Relaxed crystal structures

ScPdIn2 (I4/mmm), relaxed in r2SCAN:
{"group": "I4/mmm", "cell": {"a": 4.517, "c": 15.84}, "sites": [["Sc", "4e", 0, 0, 0.1372], ["Pd", "4d", 0, 0.5, 0.25], ["In", "4c", 0, 0.5, 0], ["In", "4e", 0, 0, 0.3515]]}

ScRuGe2 (Pbam), relaxed in r2SCAN:
{"group": "Pbam", "cell": {"a": 9.319, "b": 10.372, "c": 8.102}, "sites": [["Sc", "4g", 0.1642, 0.1782, 0], ["Sc", "8i", 0.1779, 0.4496, 0.2443], ["Ru", "4e", 0, 0, 0.2466], ["Ru", "8i", 0.0862, 0.7368, 0.25], ["Ge", "4g", 0.0355, 0.6157, 0], ["Ge", "4g", 0.1328, 0.8963, 0], ["Ge", "4h", 0.0296, 0.6173, 0.5], ["Ge", "4h", 0.1264, 0.8998, 0.5], ["Ge", "8i", 0.1621, 0.1792, 0.3449]]}
